Relaxed surfaces of EuTmCuS3 (Cmcm)

Miller indices refer to the conventional cell with roughly a = 3.9 Å, b = 12.8 Å, c = 10.1 Å. A slab's termination, or an adsorbate's site, needn't be the most stable one. Unless it was free, the lattice is the bulk crystal's, which may come from another functional.

A (130) slab (8 Cu, 8 Eu, 24 S and 8 Tm atoms, net moment 56 μB), relaxed in r2SCAN:
48
Lattice="8.6383 0 0 0 10.0302 0 0 0 26.4695" pbc="T T F"
S 2.655 2.508 8.239
Cu 4.9 2.508 8.176
Eu 8.341 2.508 8.426
S 6.019 0.648 8.645
S 6.019 4.367 8.645
Tm 3.485 0.053 9.116
Tm 3.485 4.962 9.116
S 0.861 5.614 9.182
S 0.861 9.431 9.182
S 4.152 7.523 9.455
Eu 7.155 7.523 9.547
Cu 1.857 7.523 10.019
Cu 2.403 2.508 10.587
S 0.114 2.508 11.205
Eu 5.836 2.508 11.163
S 3.433 0.694 11.615
S 3.433 4.321 11.615
Tm 0.806 5.032 11.794
Tm 0.806 10.013 11.794
S 6.855 5.695 12.027
S 6.855 9.35 12.027
S 1.563 7.523 12.416
Eu 4.487 7.523 12.4
Cu 7.915 7.523 12.944
Cu 8.401 2.508 13.525
Eu 3.191 2.508 14.07
S 6.115 2.508 14.054
S 0.822 0.68 14.443
S 0.822 4.335 14.443
Tm 6.872 0.017 14.676
Tm 6.872 4.998 14.676
S 4.245 5.709 14.855
S 4.245 9.336 14.855
Eu 1.841 7.523 15.307
S 7.564 7.523 15.264
Cu 5.274 7.523 15.883
Cu 5.82 2.508 16.451
Eu 0.522 2.508 16.923
S 3.525 2.508 17.015
S 6.817 0.599 17.287
S 6.817 4.416 17.287
Tm 4.192 5.068 17.353
Tm 4.192 9.977 17.353
S 1.658 5.664 17.825
S 1.658 9.382 17.825
Eu 7.975 7.523 18.043
S 5.023 7.523 18.231
Cu 2.778 7.523 18.294

A (011) slab (6 Cu, 6 Eu, 18 S and 6 Tm atoms, net moment 42 μB), relaxed in r2SCAN:
36
Lattice="3.8735 0 0 0 16.2497 0 0 0 27.7155" pbc="T T F"
Cu 0 16.248 7.979
S 0 13.986 8.336
S 1.937 1.102 8.376
S 1.937 5.111 9.327
Tm 1.937 15.003 9.724
Eu 0 2.609 9.926
Tm 0 6.858 9.922
S 1.937 8.743 9.863
Eu 0 10.9 10.303
S 1.937 12.757 11.328
S 0 16.038 11.498
Cu 1.937 5.1 11.624
Cu 0 13.816 12.111
S 1.937 2.88 12.269
S 0 6.21 12.446
S 0 10.157 13.26
Eu 1.937 16.145 13.68
Tm 0 3.867 13.858
Tm 1.937 11.992 13.858
Eu 1.937 7.839 14.035
S 0 13.828 14.456
S 0 1.525 15.27
S 1.937 4.854 15.447
Cu 0 10.169 15.605
Cu 1.937 2.635 16.091
S 0 7.946 16.218
S 1.937 11.227 16.388
Eu 0 13.084 17.413
Tm 0 0.877 17.794
Eu 0 5.126 17.79
S 1.937 15.241 17.852
Tm 1.937 8.981 17.991
S 1.937 2.624 18.388
S 1.937 6.632 19.339
S 0 9.998 19.38
Cu 0 7.737 19.737

A (132) slab (10 Cu, 10 Eu, 30 S and 10 Tm atoms, net moment 70 μB), relaxed in r2SCAN:
60
Lattice="8.6383 0 0 -3.4277 11.5529 0 0 0 29.2761" pbc="T T F"
S 2.999 3.386 7.733
Cu 4.468 4.591 8.913
S 6.723 4.74 8.936
Eu 0.986 5.045 9.063
S 3.443 6.626 9.581
S -0.049 7.897 9.635
Tm 3.08 1.838 9.675
Tm 6.065 7.084 9.774
Cu -1.181 9.744 10.099
Eu 2.385 9.342 10.215
S 5.242 9.737 10.225
S 0.628 2.087 10.288
S 0.031 11.21 11.237
S 4.087 3.326 11.505
Eu 7.017 3.576 11.559
Tm 0.765 0.059 12.044
Cu 1.786 3.142 11.987
S 0.806 5.228 12.069
Tm 3.411 5.84 12.147
S 6.026 6.54 12.312
Cu 5.016 8.658 12.292
S 6.834 0.556 12.679
Eu -0.211 8.335 12.784
S 2.714 8.355 12.844
S 1.538 1.902 13.941
Eu 4.49 1.895 13.997
S -2.596 9.762 14.046
Cu 7.889 1.678 14.387
S 6.851 3.739 14.531
Tm 0.822 4.441 14.638
Tm 3.428 10.218 14.638
S 3.432 5.143 14.745
Cu 2.394 7.204 14.889
S 0.813 10.673 15.23
S 0.107 6.981 15.335
Eu 5.793 6.988 15.279
S 7.569 0.527 16.432
Eu 1.856 0.547 16.492
S 3.449 8.327 16.597
Cu 5.266 0.224 16.984
S 4.257 2.342 16.964
Tm 6.872 3.042 17.129
S 0.839 3.655 17.207
Tm 0.88 8.823 17.232
Cu -0.142 5.74 17.29
Eu 3.266 5.306 17.717
S 6.196 5.557 17.771
S -1.814 9.226 18.039
S 1.017 6.796 18.988
S 1.613 10.699 19.051
Eu 4.47 11.093 19.061
Cu -0.602 10.692 19.177
Tm 4.218 1.798 19.502
S 1.693 0.985 19.641
Tm -1.435 7.044 19.601
S 6.84 2.256 19.695
Eu 0.658 3.837 20.213
S 3.56 4.143 20.34
Cu 5.815 4.291 20.364
S -1.355 5.497 21.543

A (001) slab (8 Cu, 8 Eu, 24 S and 8 Tm atoms, net moment 56 μB), relaxed in r2SCAN with the first 30 atoms held:
48
Lattice="3.8735 0 0 0 12.7847 0 0 0 35.5205" pbc="T T F"
S 0 0.995 12.745
Eu 1.937 3.193 12.745
Cu 0 6.053 12.745
S 1.937 7.387 12.745
Eu 0 9.586 12.745
Cu 1.937 12.446 12.745
S 0 4.637 14.571
S 1.937 11.03 14.571
Tm 0 0 15.253
Tm 1.937 6.392 15.253
S 1.937 1.755 15.934
S 0 8.147 15.934
Cu 1.937 0.339 17.76
Eu 0 3.199 17.76
S 1.937 5.397 17.76
Cu 0 6.731 17.76
Eu 1.937 9.591 17.76
S 0 11.79 17.76
S 1.937 1.755 19.586
S 0 8.147 19.586
Tm 0 0 20.268
Tm 1.937 6.392 20.268
S 0 4.637 20.949
S 1.937 11.03 20.949
S 0 0.995 22.775
Eu 1.937 3.193 22.775
Cu 0 6.053 22.775
S 1.937 7.387 22.775
Eu 0 9.586 22.775
Cu 1.937 12.446 22.775
S 1.937 5.363 7.649
Cu 0 6.498 7.958
Eu 0 3.417 8.426
S 1.937 1.422 9.216
S 0 8.124 9.517
Tm 1.937 6.537 10.152
Tm 0 12.749 10.337
S 1.937 11.035 10.935
S 0 4.599 10.974
S 1.937 10.991 24.547
S 0 4.642 24.586
Tm 1.937 6.357 25.183
Tm 0 0.145 25.369
S 1.937 1.732 26.003
S 0 7.814 26.305
Eu 1.937 9.81 27.095
Cu 1.937 0.106 27.562
S 0 11.756 27.872

A (010) slab (4 Cu, 4 Eu, 12 S and 4 Tm atoms, net moment 28 μB), relaxed in r2SCAN:
24
Lattice="3.8735 0 0 0 10.0302 0 0 0 28.2504" pbc="T T F"
Eu 0 2.508 8.224
S 1.937 0.667 9.168
S 1.937 4.348 9.168
S 0 7.523 9.957
Cu 1.937 2.508 10.638
Tm 0 5.147 10.961
Tm 0 9.898 10.961
Cu 1.937 7.523 11.273
S 0 2.508 11.883
S 1.937 5.687 12.727
S 1.937 9.359 12.727
Eu 1.937 2.508 14.093
Eu 0 7.523 14.157
S 0 0.672 15.524
S 0 4.343 15.524
S 1.937 7.523 16.367
Cu 0 2.508 16.978
Tm 1.937 0.132 17.289
Tm 1.937 4.883 17.289
Cu 0 7.523 17.612
S 1.937 2.508 18.293
S 0 5.682 19.082
S 0 9.364 19.082
Eu 1.937 7.523 20.026

A (150) slab (10 Cu, 10 Eu, 30 S and 10 Tm atoms, net moment 70 μB), relaxed in r2SCAN:
60
Lattice="10.0302 0 0 0 11.6033 0 0 0 25.6566" pbc="T T F"
S 2.508 5.056 7.757
Cu 2.508 2.884 8.238
S 5.63 7.055 8.206
S 9.416 7.055 8.206
Eu 7.523 9.11 8.254
Tm 0.097 4.513 8.748
Tm 4.918 4.513 8.748
S 0.627 1.907 8.937
S 4.388 1.907 8.937
S 7.523 3.948 9.247
Cu 7.523 6.232 9.215
Eu 2.508 11.271 9.26
S 2.508 8.364 9.83
Cu 2.508 5.979 9.904
Eu 7.523 1.221 10.177
S 5.694 10.375 10.238
S 9.351 10.375 10.238
Tm 0.06 7.773 10.679
Tm 4.956 7.773 10.679
S 0.699 5.2 11.172
S 4.317 5.2 11.172
Eu 2.508 2.776 11.322
Cu 7.523 9.594 11.446
S 7.523 7.258 11.455
Cu 2.508 9.171 12.002
S 2.508 11.563 12.067
Eu 7.523 4.434 12.179
S 5.699 1.991 12.419
S 9.346 1.991 12.419
Tm 0 11.025 12.828
Tm 5.015 11.025 12.828
S 0.684 8.456 13.238
S 4.331 8.456 13.238
Eu 2.508 6.013 13.477
S 7.523 10.488 13.589
Cu 7.523 1.277 13.655
Cu 2.508 0.854 14.211
S 2.508 3.189 14.201
Eu 7.523 7.672 14.334
S 5.714 5.248 14.484
S 9.332 5.248 14.484
Tm 5.075 2.674 14.978
Tm 9.971 2.674 14.978
S 0.679 0.072 15.419
S 4.336 0.072 15.419
Eu 2.508 9.227 15.48
S 7.523 2.084 15.826
Cu 7.523 4.469 15.752
Cu 2.508 4.216 16.441
S 2.508 6.499 16.409
Eu 7.523 10.779 16.396
S 5.642 8.541 16.72
S 9.404 8.541 16.72
Tm 5.112 5.935 16.909
Tm 9.933 5.935 16.909
Eu 2.508 1.337 17.402
Cu 7.523 7.563 17.418
S 0.615 3.393 17.45
S 4.401 3.393 17.45
S 7.523 5.391 17.899
